Relaxed surfaces of WB2 (P63/mmc)

Miller indices refer to the conventional cell with roughly a = 2.9 Å, c = 7.7 Å. A slab's termination, or an adsorbate's site, needn't be the most stable one. Unless it was free, the lattice is the bulk crystal's, which may come from another functional.

A (10-10) slab (20 B and 10 W atoms), relaxed in r2SCAN:
30
Lattice="2.9245 0 0 0 7.7214 0 0 0 25.7148" pbc="T T F"
W 1.462 1.93 7.594
B 1.462 4.205 7.604
B 1.462 7.377 7.604
B 0 0.316 8.056
B 0 3.545 8.056
W 0 5.791 8.218
W 0 1.93 9.912
B 0 4.205 9.931
B 0 7.377 9.931
B 1.462 0.309 10.741
B 1.462 3.552 10.741
W 1.462 5.791 10.745
W 1.462 1.93 12.421
B 1.462 4.177 12.441
B 1.462 7.405 12.441
B 0 0.316 13.273
B 0 3.545 13.273
W 0 5.791 13.294
W 0 1.93 14.97
B 0 4.17 14.974
B 0 7.412 14.974
B 1.462 0.344 15.783
B 1.462 3.516 15.783
W 1.462 5.791 15.803
W 1.462 1.93 17.497
B 1.462 4.177 17.659
B 1.462 7.405 17.659
B 0 0.345 18.111
B 0 3.516 18.111
W 0 5.791 18.121

A (10-11) slab (20 B and 10 W atoms), relaxed in r2SCAN:
30
Lattice="2.9245 0 0 1.4622 8.1261 0 0 0 26.1655" pbc="T T F"
B 1.461 6.662 7.869
W 2.924 4.962 8.125
B 1.461 3.035 8.269
W 2.924 0.795 8.491
B 2.924 7.15 8.593
B 2.923 2.968 9.252
B 1.461 2.017 9.806
B 2.924 5.971 10.142
W 1.461 4.204 10.502
W 1.461 0.009 10.829
B 1.461 6.329 11.149
B 1.461 2.139 11.598
B 2.923 1.274 12.174
B 1.461 5.201 12.582
W 2.923 3.4 12.9
W 1.461 7.338 13.252
B 2.923 5.537 13.569
B 2.923 1.338 13.978
B 1.461 0.472 14.554
B 2.923 4.408 15.003
W 1.461 2.603 15.323
W 2.923 6.533 15.65
B 1.461 4.767 16.01
B 1.461 0.594 16.346
B 1.461 7.77 16.9
B 1.461 3.588 17.559
W 2.922 1.817 17.661
B 2.923 7.702 17.883
W 1.46 5.776 18.027
B 2.923 4.075 18.283

A (20-21) slab (36 B and 18 W atoms), relaxed in r2SCAN:
54
Lattice="2.9245 0 0 1.4622 15.6491 0 0 0 25.6715" pbc="T T F"
B 1.522 6.96 7.483
W 1.523 9.253 7.88
W 2.985 5.33 8.002
B 2.985 7.549 8.101
B 1.522 11.573 8.287
B 1.522 3.475 8.471
B 2.985 10.839 8.556
B 1.522 14.769 8.807
W 2.984 1.43 9.028
W 2.985 13.089 9.114
B 2.984 15.366 9.384
B 2.984 3.623 9.483
B 2.984 6.678 9.842
B 1.522 2.778 10.175
W 2.984 8.95 10.164
W 1.522 5.03 10.489
B 2.984 11.222 10.545
B 1.522 7.219 10.759
B 2.984 14.383 11.084
B 1.522 10.45 11.227
W 1.522 0.956 11.461
W 1.522 12.656 11.621
B 1.522 3.164 11.914
B 1.522 14.872 12.013
B 1.522 6.344 12.357
B 2.984 2.393 12.608
W 1.522 8.567 12.636
W 2.984 4.62 12.98
B 1.522 10.795 13.007
B 2.984 6.844 13.258
B 1.522 13.964 13.603
B 2.984 10.024 13.701
W 0.06 0.532 13.995
W 2.984 12.231 14.155
B 2.984 2.737 14.388
B 2.984 14.454 14.532
B 2.984 5.969 14.857
B 1.522 1.966 15.07
W 2.984 8.157 15.126
B 2.984 10.409 15.44
W 1.522 4.237 15.451
B 1.522 6.509 15.773
B 1.522 9.565 16.133
B 2.984 13.471 16.231
W 1.521 0.098 16.501
W 1.522 11.757 16.588
B 1.522 14.067 16.809
B 1.521 2.349 17.06
B 2.984 9.713 17.144
B 2.984 1.614 17.328
B 1.521 5.639 17.515
W 1.521 7.857 17.613
W 2.983 3.934 17.735
B 2.983 6.227 18.132

A (11-20) slab (32 B and 16 W atoms), relaxed in r2SCAN:
48
Lattice="5.0653 0 0 0 7.7214 0 0 0 24.9756" pbc="T T F"
B 3.278 0.333 7.543
B 3.278 3.528 7.543
B 1.788 4.193 7.543
B 1.788 7.389 7.543
W 1.783 1.93 7.575
W 3.282 5.791 7.575
B 0.815 0.323 8.804
W 4.212 1.93 8.797
B 0.815 3.537 8.804
B 4.251 4.184 8.804
W 0.853 5.791 8.797
B 4.251 7.398 8.804
B 3.378 0.317 10.31
W 1.702 1.93 10.3
B 3.378 3.544 10.31
B 1.688 4.178 10.31
W 3.363 5.791 10.3
B 1.688 7.404 10.31
W 4.22 1.93 11.749
W 0.846 5.791 11.749
B 0.842 0.315 11.751
B 0.842 3.546 11.751
B 4.223 4.175 11.751
B 4.223 7.407 11.751
B 3.375 0.315 13.224
W 1.687 1.93 13.227
B 3.375 3.546 13.224
B 1.691 4.175 13.224
W 3.378 5.791 13.227
B 1.691 7.407 13.224
B 0.845 0.317 14.666
W 4.235 1.93 14.675
B 0.845 3.544 14.666
B 4.22 4.178 14.666
W 0.83 5.791 14.675
B 4.22 7.404 14.666
B 3.347 0.323 16.171
W 1.68 1.93 16.179
B 3.347 3.537 16.171
B 1.718 4.184 16.171
W 3.386 5.791 16.179
B 1.718 7.398 16.171
B 0.745 0.333 17.433
W 4.316 1.93 17.4
B 0.745 3.528 17.433
B 4.32 4.193 17.433
W 0.749 5.791 17.4
B 4.32 7.389 17.433

A (21-30) slab (44 B and 22 W atoms), relaxed in r2SCAN:
66
Lattice="7.7374 0 0 0 7.7214 0 0 0 24.6316" pbc="T T F"
B 1.752 4.2 7.492
B 1.752 7.382 7.492
W 1.749 1.93 7.565
B 3.213 0.309 7.823
B 3.213 3.551 7.823
W 3.213 5.791 7.892
B 0.467 0.319 8.36
B 0.467 3.542 8.36
W 6.684 1.93 8.554
B 6.688 4.196 8.578
W 0.537 5.791 8.596
B 6.688 7.386 8.578
W 3.871 1.93 9.235
B 3.926 4.183 9.263
B 3.926 7.399 9.263
B 5.511 0.322 9.613
B 5.511 3.539 9.613
W 5.566 5.791 9.613
W 1.107 1.93 10.205
B 1.112 4.212 10.267
B 1.112 7.37 10.267
B 2.759 0.32 10.549
B 2.759 3.541 10.549
W 2.746 5.791 10.556
W 6.088 1.93 11.219
B 6.076 4.181 11.228
B 6.076 7.401 11.228
B 0.003 0.313 11.513
B 0.003 3.548 11.513
W 0.005 5.791 11.516
W 3.303 1.93 12.133
B 3.322 4.173 12.146
B 3.322 7.409 12.146
B 4.968 0.313 12.486
B 4.968 3.548 12.486
W 4.987 5.791 12.498
W 0.548 1.93 13.116
B 0.549 4.174 13.118
B 0.549 7.408 13.118
B 2.214 0.32 13.403
B 2.214 3.54 13.403
W 2.202 5.791 13.413
W 5.544 1.93 14.076
B 5.531 4.181 14.082
B 5.531 7.401 14.082
B 7.178 0.351 14.365
B 7.178 3.51 14.365
W 7.183 5.791 14.427
W 2.724 1.93 15.018
B 2.779 4.183 15.019
B 2.779 7.4 15.019
B 4.364 0.322 15.369
B 4.364 3.539 15.369
W 4.42 5.791 15.396
W 0.016 1.93 16.036
B 1.602 0.336 16.054
B 1.602 3.525 16.054
W 1.606 5.791 16.077
B 0.086 4.179 16.272
B 0.086 7.403 16.272
W 5.077 1.93 16.74
B 5.077 4.17 16.809
B 5.077 7.412 16.809
B 6.538 0.34 17.14
B 6.538 3.521 17.14
W 6.541 5.791 17.067
